Relaxed structures from a DFT study of an O vacancy near the interface of nitrided SiO2 on the polar faces of 4H-SiC

They can include metastable forms and reference structures, such as a clean host or a free molecule. Learned potentials proposed many of the starting structures, and made any amorphous part.

A periodic cell (C83H3N13O61Si122, charge +2), relaxed in r2SCAN:
282
Lattice="11.0972 0 0 -0.4268 11.089 0 -0.4669 -0.38 26.8402" pbc="T T T"
C 7.997 0.716 0.546
C 2.031 2.066 0.719
C 6.345 6.514 0.75
C 3.288 7.281 0.681
C 0.219 7.948 0.676
C 10.138 2.95 0.799
N 5.012 1.383 0.931
C 1.222 5.061 0.868
N 8.385 8.793 0.893
N 5.414 9.576 0.87
N 10.551 10.978 0.905
N 7.099 3.613 0.98
N 4.198 4.286 0.981
N 9.253 5.83 1.014
N 2.459 10.26 0.95
Si 7.114 10.022 1.243
Si 9.734 1.148 1.301
Si 6.689 1.907 1.348
Si 5.038 7.867 1.272
Si 2.002 8.57 1.329
Si 10.054 9.302 1.292
Si 1.583 0.336 1.356
Si 3.761 2.59 1.358
Si 0.77 3.334 1.424
Si 8.782 4.139 1.427
Si 5.846 4.777 1.436
Si 2.949 5.51 1.428
Si 8.058 7.084 1.402
Si 4.148 10.768 1.359
Si -0.152 6.248 1.461
C 9.693 1.137 3.215
C 6.717 1.859 3.247
C 4.999 7.773 3.193
C 2.002 8.496 3.226
C 10.135 9.239 3.212
C 7.137 10.032 3.184
C 1.586 0.381 3.254
C 3.72 2.593 3.263
C 0.753 3.336 3.297
C 8.837 4.09 3.301
C 5.861 4.829 3.307
C 2.888 5.564 3.3
C -0.114 6.289 3.318
C 7.984 7.059 3.282
C 4.151 10.736 3.253
Si 8.841 10.495 3.843
Si 6.283 0.146 3.879
Si 3.293 0.874 3.893
Si 0.305 1.61 3.885
Si 8.412 2.357 3.889
Si 5.431 3.092 3.9
Si 2.459 3.829 3.914
Si 10.552 4.562 3.921
Si 7.561 5.33 3.921
Si 4.588 6.064 3.905
Si 1.596 6.787 3.907
Si 9.696 7.541 3.905
Si 6.706 8.305 3.859
Si 3.718 9.014 3.865
Si 0.727 9.748 3.874
C 6.284 0.136 5.784
C 3.298 0.871 5.792
C 0.307 1.605 5.781
C 8.42 2.349 5.786
C 5.44 3.091 5.793
C 2.455 3.831 5.801
C 10.556 4.567 5.805
C 7.565 5.322 5.806
C 4.588 6.061 5.796
C 1.594 6.789 5.801
C 9.695 7.535 5.795
C 6.702 8.281 5.771
C 3.719 9.002 5.774
C 0.735 9.733 5.775
C 8.844 10.478 5.754
Si 1.591 0.368 6.401
Si 9.699 1.106 6.396
Si 6.717 1.856 6.42
Si 3.737 2.596 6.415
Si 0.745 3.331 6.411
Si 8.843 4.079 6.41
Si 5.862 4.819 6.424
Si 2.886 5.558 6.417
Si -0.119 6.298 6.413
Si 7.987 7.044 6.42
Si 5.004 7.778 6.419
Si 2.018 8.507 6.425
Si 10.126 9.253 6.413
Si 7.138 9.994 6.408
Si 4.152 10.725 6.415
C 1.589 0.363 8.285
C 9.694 1.102 8.278
C 6.712 1.861 8.312
C 3.739 2.602 8.297
C 0.74 3.334 8.295
C 8.832 4.086 8.286
C 5.855 4.819 8.315
C 2.884 5.559 8.298
C -0.129 6.306 8.292
C 7.987 7.043 8.315
C 4.999 7.775 8.312
C 2.011 8.509 8.324
C 10.124 9.259 8.309
C 7.133 9.993 8.305
C 4.145 10.726 8.314
Si -0.11 -0.11 8.945
Si 7.994 0.624 8.946
Si 2.044 2.075 8.899
Si 10.101 2.832 8.879
Si 7.141 3.588 8.949
Si 1.174 5.09 8.899
Si 9.276 5.798 8.945
Si 8.421 8.766 8.949
Si 5.007 1.361 8.95
Si 4.156 4.323 8.958
Si 6.282 6.54 8.954
Si 3.297 7.274 8.963
Si 0.3 8.016 8.96
Si 5.429 9.489 8.954
Si 2.438 10.23 8.962
C 10.087 2.833 10.73
C -0.107 -0.098 10.849
C 7.99 0.631 10.843
C 4.997 1.366 10.843
C 2.052 2.065 10.761
C 7.143 3.596 10.843
C 1.169 5.105 10.759
C 9.274 5.795 10.847
C 6.281 6.542 10.847
C 8.419 8.777 10.841
C 4.154 4.328 10.864
C 3.285 7.267 10.866
C 0.282 8.013 10.864
C 5.417 9.481 10.85
C 2.425 10.228 10.868
Si 0.728 3.338 11.171
Si 1.589 0.395 11.523
Si 9.707 1.145 11.465
Si 6.701 1.877 11.469
Si 3.708 2.605 11.486
Si 8.864 4.062 11.472
Si 5.867 4.824 11.504
Si 2.845 5.54 11.507
Si -0.122 6.275 11.508
Si 7.992 7.048 11.459
Si 4.987 7.75 11.509
Si 1.984 8.494 11.499
Si 10.119 9.281 11.495
Si 7.118 9.999 11.473
Si 4.138 10.728 11.475
C 0.741 3.317 12.894
C 6.689 1.883 13.335
C 8.006 7.054 13.319
C 9.728 1.163 13.364
C 3.699 2.613 13.388
C 8.906 4.035 13.394
C 5.913 4.83 13.413
C 2.831 5.497 13.434
C 4.976 7.716 13.421
C 1.975 8.476 13.372
C 10.12 9.308 13.396
C 7.109 10.003 13.351
C 4.136 10.71 13.355
C 1.597 0.411 13.499
C -0.123 6.242 13.451
Si 0.359 1.834 13.928
Si 2.214 3.735 13.918
Si -0.37 4.378 13.937
Si 3.688 8.981 13.936
Si 6.247 0.158 13.966
Si 3.333 0.888 14.024
Si 8.404 2.344 13.988
Si 5.427 3.133 14.037
Si 7.667 5.332 13.962
Si 9.683 7.584 13.984
Si 6.7 8.261 13.995
Si 8.802 10.542 13.972
Si 4.551 5.961 14.082
Si 1.567 6.727 14.1
Si 0.728 9.737 14.09
C 0.741 3.297 15.221
H 6.708 8.253 15.474
O 3.627 0.98 15.64
O 8.378 2.14 15.625
O 7.955 5.462 15.57
O 3.507 8.937 15.553
O 8.536 10.7 15.598
N 6.272 0.397 15.697
O 4.537 5.673 15.711
N 9.524 7.785 15.686
N 5.386 3.116 15.797
N 0.769 9.417 15.821
N 1.638 6.782 15.861
Si 7.895 0.692 16.242
Si 5.045 1.465 16.32
H 0.726 3.272 16.309
Si 2.161 8.417 16.299
Si 8.994 6.336 16.465
O 10.364 5.451 16.714
Si -0.59 8.786 16.719
Si 5.016 4.525 16.792
Si 0.625 6.252 17.198
O 0.053 7.686 17.736
O 7.813 0.677 17.818
O 6.073 5.301 17.763
O 8.227 6.82 17.765
O 2.645 8.343 17.809
O 9.845 9.741 17.822
O 4.859 1.477 17.93
O 3.928 3.919 17.868
O 1.187 5.664 18.616
Si 6.859 6.486 18.557
O 6.002 7.867 18.671
Si 3.929 2.553 18.761
O 2.42 1.987 18.888
O 0.078 0.745 18.993
O 1.858 10.414 19.136
Si 7.468 0.139 19.321
Si 2.472 8.925 19.294
Si 9.94 10.441 19.278
Si 1.617 0.754 19.53
Si 5.6 9.126 19.658
O 8.428 10.531 19.767
O 3.979 9.139 19.853
O 7.433 5.959 19.971
Si 0.715 6.407 20.029
O 10.167 6.208 20.116
O 1.51 7.86 20.086
O 7.394 1.548 20.151
O 4.522 2.698 20.242
O -0.404 9.802 20.609
O 8.842 3.849 20.665
Si 8.808 5.491 20.706
O 6.155 8.653 21.1
O 1.523 0.798 21.16
Si 7.897 2.651 21.248
O 1.225 5.682 21.39
Si 5.107 2.553 21.738
O 6.524 3.333 21.807
Si 0.237 10.672 21.846
O 5.43 1.018 22.176
O 8.626 5.944 22.244
O 7.64 10.466 22.213
O 8.673 1.888 22.464
Si 6.639 9.244 22.5
O 10.574 0.133 22.775
O 4.013 3.091 22.785
O 1.258 9.886 22.836
Si 9.014 0.396 23.008
Si 1.332 5.789 22.99
O 7.392 8.094 23.29
Si 7.763 6.549 23.445
O 2.406 6.912 23.442
O 5.397 9.801 23.375
O 1.854 4.373 23.54
Si 5.3 0.221 23.579
O 6.412 5.681 23.673
O -0.048 6.159 23.741
O 3.74 0.186 23.922
Si 3.201 3.658 24.044
Si 2.037 10.341 24.187
O 8.672 0.09 24.585
O 6.147 0.914 24.801
O 4.206 4.683 24.799
Si 5.318 5.85 24.833
O 8.655 6.555 24.785
O 4.616 7.315 24.753
Si 3.017 7.52 24.794
O 2.557 9.037 24.974
O 1.508 0.128 25.15
O 2.656 2.539 25.083
Si 10.145 6.071 25.072
O -0.048 2.174 25.212
O 8.264 2.427 25.364
Si 7.615 0.913 25.506
O 10.01 4.498 25.473
Si 1.428 1.657 25.675
Si 9.745 2.939 25.814
O 2.532 6.683 26.128
O -0.278 7.173 26.119
O 6.157 5.845 26.218
H 0.8 4.684 26.618

A periodic cell (C83H3N13O61Si122, charge +1, net moment 1 μB), relaxed in r2SCAN:
282
Lattice="11.0972 0 0 -0.4268 11.089 0 -0.4669 -0.38 26.8402" pbc="T T T"
C 7.969 0.688 0.533
C 2.023 2.061 0.702
C 3.281 7.293 0.698
C 0.201 7.94 0.676
C 10.117 2.938 0.782
C 6.334 6.52 0.754
N 4.994 1.373 0.919
C 1.2 5.056 0.85
N 8.363 8.78 0.885
N 5.394 9.56 0.866
N 2.437 10.245 0.933
N 10.533 10.967 0.885
N 7.085 3.603 0.958
N 4.182 4.282 0.964
N 9.237 5.823 1.002
Si 9.717 1.13 1.299
Si 6.668 1.898 1.346
Si 5.018 7.851 1.292
Si 1.983 8.547 1.334
Si 10.036 9.283 1.289
Si 7.091 9.997 1.257
Si 1.567 0.322 1.352
Si 3.75 2.586 1.363
Si 0.753 3.33 1.417
Si 8.765 4.133 1.427
Si 5.832 4.774 1.427
Si 2.932 5.513 1.419
Si 8.039 7.073 1.411
Si 4.127 10.753 1.361
Si -0.171 6.246 1.462
C 1.566 0.376 3.243
C 9.671 1.129 3.205
C 6.699 1.851 3.238
C 4.983 7.768 3.204
C 1.98 8.493 3.229
C 10.116 9.234 3.205
C 7.117 10.022 3.186
C 4.129 10.728 3.248
C 3.702 2.588 3.257
C 0.733 3.33 3.285
C 8.82 4.083 3.294
C 5.845 4.825 3.295
C 2.869 5.56 3.288
C -0.131 6.283 3.313
C 7.97 7.052 3.283
Si 8.826 10.481 3.842
Si 6.264 0.135 3.877
Si 3.275 0.865 3.89
Si 0.288 1.6 3.88
Si 8.395 2.348 3.886
Si 5.415 3.086 3.896
Si 2.441 3.825 3.91
Si 10.535 4.556 3.92
Si 7.545 5.323 3.921
Si 4.571 6.057 3.904
Si 1.579 6.782 3.907
Si 9.68 7.534 3.906
Si 6.688 8.292 3.865
Si 3.698 9.001 3.866
Si 0.71 9.735 3.871
C 6.263 0.131 5.781
C 3.277 0.867 5.787
C 0.287 1.602 5.775
C 8.399 2.344 5.782
C 5.419 3.087 5.787
C 2.434 3.829 5.796
C 10.536 4.563 5.801
C 7.544 5.317 5.804
C 4.566 6.056 5.795
C 1.575 6.784 5.8
C 9.676 7.53 5.795
C 6.682 8.275 5.774
C 3.698 8.997 5.776
C 0.714 9.73 5.772
C 8.824 10.473 5.753
Si 1.568 0.364 6.397
Si 9.677 1.103 6.391
Si 6.694 1.853 6.413
Si 3.714 2.594 6.41
Si 0.723 3.33 6.407
Si 8.82 4.077 6.406
Si 5.838 4.817 6.422
Si 2.862 5.557 6.418
Si -0.14 6.297 6.412
Si 7.966 7.042 6.419
Si 4.981 7.776 6.419
Si 1.994 8.506 6.423
Si 10.105 9.252 6.41
Si 7.115 9.992 6.404
Si 4.128 10.722 6.412
C 1.57 0.358 8.282
C 9.676 1.098 8.274
C 6.692 1.854 8.307
C 3.718 2.597 8.294
C 0.722 3.332 8.293
C 8.814 4.082 8.284
C 5.833 4.814 8.316
C 2.863 5.556 8.303
C -0.146 6.301 8.295
C 7.967 7.036 8.317
C 4.977 7.769 8.317
C 1.992 8.503 8.327
C 10.105 9.252 8.309
C 7.112 9.986 8.303
C 4.125 10.719 8.314
Si -0.131 -0.113 8.934
Si 7.973 0.621 8.931
Si 4.982 1.358 8.938
Si 2.018 2.073 8.888
Si 10.081 2.831 8.869
Si 7.117 3.585 8.936
Si 1.151 5.09 8.901
Si 9.255 5.798 8.937
Si 6.257 6.539 8.95
Si 8.398 8.764 8.94
Si 5.406 9.487 8.95
Si 4.128 4.32 8.954
Si 3.273 7.272 8.966
Si 0.278 8.015 8.957
Si 2.415 10.228 8.956
C 10.073 2.828 10.723
C -0.126 -0.106 10.847
C 7.975 0.623 10.833
C 4.975 1.356 10.839
C 2.024 2.061 10.753
C 7.123 3.587 10.836
C 1.152 5.102 10.772
C 9.259 5.795 10.847
C 8.399 8.77 10.84
C 4.129 4.32 10.872
C 6.258 6.537 10.853
C 3.264 7.264 10.884
C 0.265 8.011 10.875
C 5.398 9.474 10.859
C 2.406 10.221 10.875
Si 0.717 3.329 11.165
Si 9.694 1.136 11.438
Si 6.685 1.859 11.437
Si 8.851 4.056 11.438
Si 7.974 7.04 11.446
Si 1.572 0.387 11.504
Si 3.682 2.587 11.464
Si 5.85 4.812 11.486
Si 2.833 5.535 11.517
Si -0.134 6.273 11.507
Si 4.97 7.743 11.512
Si 1.968 8.49 11.506
Si 10.1 9.272 11.482
Si 7.106 9.989 11.457
Si 4.122 10.716 11.468
C 0.72 3.326 12.894
C 9.707 1.164 13.349
C 6.67 1.862 13.312
C 7.98 7.05 13.316
C 3.662 2.59 13.376
C 8.889 4.043 13.361
C 5.892 4.811 13.408
C 1.948 8.486 13.402
C 10.089 9.303 13.402
C 7.098 9.997 13.354
C 4.116 10.699 13.367
C 1.569 0.41 13.502
C 2.817 5.5 13.485
C -0.141 6.253 13.487
C 4.951 7.713 13.451
Si 6.235 0.138 13.939
Si 0.342 1.833 13.912
Si 8.389 2.357 13.918
Si 2.197 3.727 13.913
Si -0.39 4.379 13.917
Si 7.652 5.32 13.93
Si 8.79 10.546 13.948
Si 3.308 0.87 14.02
Si 5.396 3.095 13.965
Si 9.651 7.578 13.983
Si 6.683 8.254 13.991
Si 3.662 8.976 13.965
Si 4.558 5.947 14.098
Si 1.558 6.745 14.132
Si 0.689 9.746 14.083
C 0.712 3.291 15.217
O 7.976 5.442 15.54
H 6.705 8.256 15.472
O 8.36 2.194 15.578
O 3.453 8.97 15.595
O 8.542 10.74 15.609
N 6.282 0.366 15.707
O 3.604 0.918 15.66
N 5.33 3.023 15.713
N 9.454 7.794 15.709
O 4.642 5.654 15.756
N 0.676 9.466 15.842
N 1.623 6.857 15.929
Si 7.886 0.748 16.147
Si 5.025 1.417 16.299
H 0.701 3.27 16.307
Si 2.092 8.52 16.355
Si 8.955 6.332 16.465
Si 5.064 4.391 16.708
Si 10.419 8.809 16.718
O 10.339 5.481 16.777
Si 0.59 6.315 17.221
O 6.366 4.723 17.636
O 7.851 0.929 17.781
O 8.12 6.718 17.781
O -0.02 7.74 17.766
O 4.969 1.511 17.929
O 3.959 3.924 17.853
O 2.497 8.669 17.902
O 9.675 9.74 17.873
O 0.868 0.274 18.639
O 1.196 5.717 18.627
Si 6.974 5.892 18.557
Si 4.155 2.627 18.817
O 5.776 6.872 18.992
Si 8.367 1.252 19.195
O 2.747 1.968 19.24
Si 10.293 10.48 19.154
Si 2.532 8.796 19.498
O 9.608 0.488 19.701
Si 2.034 0.629 19.723
O 7.725 5.296 19.855
O 2.503 10.379 19.873
O 7.789 2.344 20.123
Si 0.74 6.393 20.063
O 1.349 7.894 20.135
O 3.905 8.274 20.112
O 4.919 2.97 20.201
O 10.215 6.256 20.166
Si 5.223 7.426 20.413
O -0.431 9.777 20.576
Si 8.94 5.59 20.883
O 6.328 8.472 20.994
O 1.316 0.85 21.17
O 1.283 5.65 21.397
O 9.216 4.103 21.511
Si 8.091 2.965 21.664
Si 5.229 2.748 21.774
Si 0.178 10.634 21.854
O 7.653 10.46 21.967
O 5.542 1.195 22.11
O 6.64 3.507 22.095
O 8.44 6.538 22.067
Si 6.614 9.275 22.357
O 8.671 1.804 22.585
O 4.004 3.19 22.708
O 10.512 -0.019 22.822
O 1.256 9.878 22.788
Si 8.956 0.265 23.002
Si 1.315 5.8 23.009
O 5.282 9.89 23.013
Si 5.281 0.291 23.438
Si 7.706 6.801 23.471
O 2.313 6.985 23.459
O 7.259 8.339 23.477
O 1.87 4.412 23.585
O 6.429 5.82 23.642
O 3.706 0.28 23.705
O -0.121 6.093 23.684
Si 3.227 3.692 24.041
Si 2.062 10.395 24.111
O 8.522 -0.097 24.521
O 6.108 0.836 24.74
O 8.667 6.643 24.729
O 4.592 7.352 24.658
O 4.269 4.696 24.762
Si 5.326 5.915 24.817
Si 3.001 7.576 24.791
O 2.649 9.133 24.905
O 1.538 0.174 25.075
O 2.693 2.548 25.053
Si 10.112 6.055 25.064
O -0.029 2.207 25.193
O 8.289 2.289 25.312
O 9.886 4.476 25.417
Si 7.568 0.814 25.498
Si 1.446 1.683 25.666
Si 9.723 2.905 25.804
O 2.537 6.748 26.11
O -0.284 7.122 26.101
O 6.152 5.921 26.196
H 0.773 4.685 26.599

A periodic cell (C83H3N13O61Si122, charge +1, net moment 1 μB), relaxed in r2SCAN:
282
Lattice="11.0972 0 0 -0.4268 11.089 0 -0.4669 -0.38 26.8402" pbc="T T T"
C 7.973 0.69 0.541
C 2.023 2.057 0.701
C 3.286 7.29 0.692
C 0.208 7.94 0.677
C 10.121 2.934 0.787
C 6.335 6.518 0.751
N 4.999 1.373 0.915
C 1.206 5.053 0.851
N 8.369 8.78 0.881
N 5.4 9.559 0.861
N 2.444 10.244 0.929
N 10.538 10.966 0.886
N 7.089 3.603 0.959
N 4.187 4.281 0.96
N 9.244 5.821 0.997
Si 9.723 1.128 1.304
Si 6.673 1.898 1.349
Si 5.023 7.851 1.29
Si 1.99 8.547 1.33
Si 10.042 9.283 1.288
Si 7.097 9.997 1.257
Si 1.572 0.32 1.353
Si 3.754 2.585 1.358
Si 0.757 3.328 1.418
Si 8.77 4.132 1.427
Si 5.837 4.773 1.426
Si 2.938 5.511 1.417
Si 8.044 7.072 1.404
Si 4.133 10.753 1.358
Si -0.164 6.245 1.462
C 1.573 0.374 3.242
C 9.678 1.128 3.206
C 6.705 1.852 3.237
C 4.989 7.769 3.199
C 1.988 8.493 3.225
C 10.122 9.233 3.202
C 7.124 10.022 3.182
C 4.137 10.728 3.244
C 3.708 2.587 3.252
C 0.74 3.329 3.284
C 8.826 4.083 3.292
C 5.851 4.825 3.292
C 2.877 5.56 3.285
C -0.124 6.283 3.311
C 7.975 7.052 3.276
Si 8.833 10.481 3.841
Si 6.271 0.135 3.874
Si 3.283 0.865 3.887
Si 0.296 1.6 3.879
Si 8.402 2.348 3.885
Si 5.421 3.086 3.893
Si 2.448 3.825 3.907
Si 10.543 4.556 3.917
Si 7.552 5.323 3.918
Si 4.578 6.057 3.901
Si 1.587 6.782 3.904
Si 9.686 7.533 3.902
Si 6.695 8.292 3.86
Si 3.705 9.002 3.862
Si 0.717 9.734 3.869
C 8.833 10.474 5.749
C 6.272 0.132 5.776
C 3.286 0.868 5.782
C 0.297 1.602 5.772
C 8.408 2.345 5.778
C 5.428 3.089 5.783
C 2.443 3.83 5.791
C 10.545 4.564 5.797
C 7.553 5.319 5.799
C 4.575 6.057 5.79
C 1.584 6.785 5.795
C 9.685 7.531 5.789
C 6.691 8.276 5.768
C 3.707 8.998 5.771
C 0.723 9.731 5.768
Si 1.578 0.365 6.393
Si 9.687 1.104 6.387
Si 6.703 1.854 6.409
Si 3.723 2.595 6.405
Si 0.732 3.331 6.403
Si 8.829 4.079 6.401
Si 5.847 4.819 6.417
Si 2.872 5.558 6.412
Si -0.131 6.299 6.407
Si 7.975 7.044 6.414
Si 4.99 7.778 6.414
Si 2.004 8.508 6.418
Si 10.114 9.252 6.406
Si 7.125 9.993 6.4
Si 4.137 10.723 6.407
C 1.582 0.359 8.276
C 9.687 1.099 8.269
C 6.702 1.857 8.302
C 3.729 2.598 8.287
C 0.734 3.334 8.287
C 8.825 4.085 8.276
C 5.844 4.817 8.309
C 2.874 5.558 8.295
C -0.135 6.304 8.287
C 7.978 7.04 8.31
C 4.989 7.772 8.31
C 2.003 8.506 8.321
C 10.116 9.254 8.303
C 7.124 9.989 8.297
C 4.136 10.721 8.308
Si -0.119 -0.111 8.928
Si 7.984 0.623 8.926
Si 4.993 1.36 8.933
Si 2.03 2.074 8.883
Si 10.091 2.834 8.861
Si 7.127 3.587 8.929
Si 4.14 4.322 8.946
Si 1.161 5.092 8.892
Si 9.265 5.802 8.928
Si 6.269 6.542 8.943
Si 8.409 8.767 8.936
Si 5.417 9.49 8.944
Si 3.285 7.274 8.958
Si 0.29 8.017 8.95
Si 2.427 10.23 8.952
C 2.038 2.064 10.747
C 10.085 2.833 10.713
C -0.112 -0.103 10.838
C 7.987 0.627 10.826
C 4.988 1.358 10.832
C 7.135 3.591 10.827
C 1.164 5.105 10.761
C 9.271 5.8 10.835
C 6.272 6.54 10.845
C 8.413 8.775 10.835
C 4.142 4.322 10.862
C 3.277 7.267 10.874
C 0.278 8.015 10.867
C 5.413 9.478 10.851
C 2.421 10.224 10.871
Si 0.73 3.331 11.155
Si 9.708 1.14 11.428
Si 6.697 1.863 11.43
Si 8.864 4.063 11.428
Si 7.988 7.045 11.438
Si 1.586 0.39 11.499
Si 3.697 2.59 11.458
Si 5.862 4.815 11.477
Si 2.845 5.537 11.502
Si -0.123 6.275 11.494
Si 4.984 7.746 11.501
Si 1.982 8.493 11.497
Si 10.115 9.277 11.477
Si 7.12 9.995 11.454
Si 4.139 10.72 11.466
C 0.734 3.328 12.883
C 9.724 1.17 13.329
C 6.682 1.869 13.301
C 8.901 4.053 13.346
C 7.996 7.056 13.31
C 7.114 10.004 13.349
C 3.679 2.596 13.371
C 5.903 4.818 13.399
C 4.968 7.717 13.436
C 1.965 8.486 13.394
C 10.108 9.311 13.397
C 4.138 10.703 13.365
C 1.586 0.414 13.499
C 2.83 5.5 13.462
C -0.13 6.255 13.467
Si 0.352 1.837 13.903
Si 8.404 2.363 13.898
Si 2.21 3.729 13.902
Si -0.378 4.38 13.904
Si 7.663 5.325 13.92
Si 3.683 8.979 13.95
Si 8.805 10.559 13.948
Si 6.261 0.149 13.95
Si 3.329 0.875 14.014
Si 5.414 3.102 13.962
Si 9.67 7.585 13.97
Si 6.7 8.261 13.979
Si 4.566 5.954 14.076
Si 1.568 6.736 14.104
Si 0.709 9.749 14.078
C 0.724 3.297 15.206
O 8.383 2.225 15.539
O 7.962 5.454 15.54
H 6.715 8.257 15.462
O 3.633 0.926 15.65
O 3.479 8.946 15.583
O 8.571 10.765 15.593
N 6.322 0.392 15.71
N 5.35 3.044 15.718
O 4.624 5.669 15.737
N 9.483 7.794 15.698
N 0.713 9.454 15.843
N 1.63 6.822 15.901
Si 7.941 0.795 16.181
Si 5.055 1.425 16.293
H 0.705 3.27 16.296
Si 2.112 8.474 16.314
Si 8.971 6.335 16.439
Si 5.032 4.409 16.695
Si 10.447 8.809 16.72
O 10.338 5.473 16.76
Si 0.597 6.291 17.2
O 6.276 4.842 17.674
O 7.985 1.012 17.757
O 3.93 3.93 17.831
O 8.147 6.745 17.767
O 0.021 7.726 17.753
O 4.937 1.512 17.922
O 2.572 8.528 17.865
O 9.698 9.705 17.863
Si 6.966 5.987 18.529
O 1.168 5.688 18.623
O 0.488 0.555 18.734
Si 4.08 2.615 18.782
O 5.771 7.111 18.853
O 2.627 2.004 19.112
Si 10.067 10.527 19.2
Si 7.801 0.787 19.333
Si 2.391 8.855 19.41
Si 1.814 0.743 19.644
O 2.245 10.438 19.607
O 9.162 0.071 19.816
O 7.564 5.517 19.933
Si 0.688 6.367 20.047
Si 5.322 8.063 19.997
O 7.753 2.213 20.091
O 10.157 6.264 20.148
O 1.368 7.855 20.133
O 3.861 8.541 20.122
O 4.797 2.918 20.198
O -0.382 9.819 20.546
Si 8.881 5.605 20.892
O 6.332 8.421 21.117
O 1.34 0.9 21.194
O 9.121 4.083 21.394
O 1.222 5.638 21.39
Si 8.042 2.882 21.543
Si 5.193 2.703 21.753
Si 0.188 10.668 21.836
O 6.602 3.462 22.033
O 5.496 1.147 22.111
O 8.472 6.528 22.137
O 7.619 10.419 22.112
Si 6.597 9.266 22.521
O 8.648 1.813 22.586
O 3.988 3.16 22.712
O 10.516 -0.009 22.811
O 1.27 9.901 22.765
Si 8.971 0.298 23.033
Si 1.281 5.781 23.003
O 5.216 9.854 23.063
O 2.292 6.96 23.44
Si 5.257 0.287 23.466
Si 7.698 6.733 23.526
O 1.846 4.391 23.564
O 6.413 5.756 23.644
O 7.201 8.262 23.577
O -0.142 6.09 23.694
O 3.693 0.285 23.767
Si 3.199 3.667 24.031
Si 2.043 10.386 24.118
O 8.579 -0.064 24.571
O 4.573 7.318 24.609
O 6.129 0.816 24.738
O 4.233 4.672 24.762
Si 5.298 5.879 24.813
O 8.646 6.593 24.79
Si 2.986 7.553 24.773
O 2.628 9.107 24.887
O 2.661 2.531 25.047
O 1.51 0.146 25.089
Si 10.115 6.041 25.087
O -0.051 2.175 25.192
O 8.267 2.315 25.331
O 9.919 4.462 25.432
Si 7.58 0.826 25.517
Si 1.425 1.662 25.669
Si 9.719 2.897 25.812
O 2.544 6.733 26.104
O -0.276 7.123 26.102
O 6.125 5.915 26.188
H 0.782 4.679 26.6
